Relaxed surfaces of LuCuO3 (Pnma)

Miller indices refer to the conventional cell with roughly a = 5.8 Å, b = 7.1 Å, c = 5.1 Å. A slab's termination, or an adsorbate's site, needn't be the most stable one. Unless it was free, the lattice is the bulk crystal's, which may come from another functional.

A (210) slab (32 Cu, 32 Lu and 96 O atoms), relaxed in r2SCAN+U with the first 52 atoms held:
160
Lattice="10.2698 0 0 0 15.0558 0 0 0 26.479" pbc="T T F"
Lu 2.447 7.483 11.719
Lu 7.582 7.483 11.719
Lu 0.12 15.011 11.719
Lu 5.255 15.011 11.719
Cu 0 5.653 11.835
Cu 5.135 5.653 11.835
Cu 2.567 13.181 11.835
Cu 7.702 13.181 11.835
Lu 2.688 3.823 11.95
Lu 7.822 3.823 11.95
Lu 5.015 11.351 11.95
Lu 10.15 11.351 11.95
O 1.53 1.806 12.53
O 6.665 1.806 12.53
O 1.038 9.333 12.53
O 6.173 9.333 12.53
O 0.665 4.217 12.83
O 5.8 4.217 12.83
O 3.605 5.708 12.839
O 8.74 5.708 12.839
O 1.902 11.745 12.83
O 7.037 11.745 12.83
O 4.097 13.236 12.839
O 9.232 13.236 12.839
Cu 0 2.519 13.239
Cu 5.135 2.519 13.239
Cu 2.567 10.047 13.239
Cu 7.702 10.047 13.239
O 4.47 0.821 13.649
O 9.605 0.821 13.649
O 1.038 6.858 13.64
O 6.173 6.858 13.64
O 3.233 8.348 13.649
O 8.368 8.348 13.649
O 1.53 14.385 13.64
O 6.665 14.385 13.64
O 3.605 3.232 13.949
O 8.74 3.232 13.949
O 4.097 10.76 13.949
O 9.232 10.76 13.949
Lu 2.447 1.215 14.529
Lu 7.582 1.215 14.529
Lu 0.12 8.743 14.529
Lu 5.255 8.743 14.529
Cu 2.567 6.912 14.644
Cu 7.702 6.912 14.644
Cu 0 14.44 14.644
Cu 5.135 14.44 14.644
Lu 5.015 5.082 14.76
Lu 10.15 5.082 14.76
Lu 2.688 12.61 14.76
Lu 7.822 12.61 14.76
O 10.042 1.85 7.584
O 2.796 9.378 7.584
O 5.896 4.025 8.028
O 6.941 11.553 8.028
O 7.625 5.826 8.1
O 5.212 13.353 8.1
Cu 10.17 0.232 8.173
O 3.349 6.119 8.195
Cu 2.668 7.76 8.173
O 9.488 13.647 8.195
O 0.879 4.863 8.314
O 1.688 12.391 8.314
O 3.616 0.918 8.512
O 9.221 8.445 8.512
Lu 9.592 6.318 8.722
Lu 3.245 13.846 8.722
Cu 7.489 4.195 8.866
Cu 5.348 11.723 8.866
Lu 5.488 6.008 8.964
Lu 7.349 13.536 8.964
Cu 2.558 4.715 9.082
Cu 0.009 12.243 9.082
Lu 5.007 2.409 9.18
Lu 7.83 9.937 9.18
Lu 0.056 3.002 9.293
Lu 2.512 10.53 9.293
O 6.258 0.501 9.655
O 0.874 0.697 9.687
O 6.58 8.029 9.655
O 1.694 8.225 9.687
O 8.957 4.544 9.939
O 3.88 12.072 9.939
O 7.012 2.855 10.035
O 2.02 3.117 9.962
O 4.142 4.441 10.015
O 5.825 10.383 10.035
O 0.548 10.645 9.962
O 8.696 11.969 10.015
Cu 2.571 1.275 10.246
Cu 10.266 8.803 10.246
Cu 7.744 1.234 10.416
Cu 5.094 8.762 10.416
O 9.638 7.042 10.807
O 4.432 7.073 10.757
O 3.2 14.57 10.807
O 8.406 14.601 10.757
O 6.658 5.591 10.872
O 6.18 13.119 10.872
O 1.616 5.616 10.984
O 0.951 13.143 10.984
O 4.06 1.913 11.132
O 9.244 2.049 11.124
O 8.778 9.441 11.132
O 3.594 9.577 11.124
O 6.215 2.997 15.23
O 6.623 10.525 15.23
O 1.093 2.996 15.338
O 1.475 10.524 15.338
O 4.196 6.992 15.549
O 8.642 14.52 15.549
O 7.057 5.456 15.644
O 9.258 6.953 15.618
O 5.78 12.984 15.644
O 3.58 14.481 15.618
O 1.902 5.507 15.698
O 0.665 13.035 15.698
Cu 7.719 3.745 16.024
Cu 5.119 11.273 16.024
Cu 2.598 3.736 16.188
Cu 10.239 11.264 16.188
O 6.272 0.441 16.347
O 6.565 7.969 16.347
O 3.312 2.044 16.443
O 9.525 9.572 16.443
O 8.298 2.07 16.615
O 4.54 9.598 16.615
O 9.232 4.472 16.736
O 3.605 12 16.736
O 4.256 4.3 16.784
O 8.581 11.828 16.784
O 1.083 0.654 17.058
O 1.484 8.181 17.058
Lu 5.448 2.371 17.194
Lu 0.1 2.603 17.206
Lu 7.389 9.898 17.194
Lu 2.468 10.131 17.206
Cu 5.066 7.467 17.265
Cu 7.772 14.995 17.265
Lu 8.069 6.311 17.558
Lu 4.768 13.838 17.558
Cu 2.805 0.783 17.721
Cu 10.032 8.311 17.721
Lu 1.752 6.058 17.815
Lu 0.815 13.586 17.815
O 1.444 3.978 18.042
O 1.123 11.506 18.042
O 6.459 4.142 18.091
O 6.378 11.67 18.091
Cu 5.063 5.279 18.167
Cu 7.774 12.807 18.167
O 3.77 6.603 18.27
O 9.067 14.131 18.27
O 4.482 0.849 18.356
O 8.355 8.377 18.356
O 10.102 6.65 18.47
O 2.735 14.178 18.47
O 6.129 6.697 18.604
O 6.708 14.225 18.604
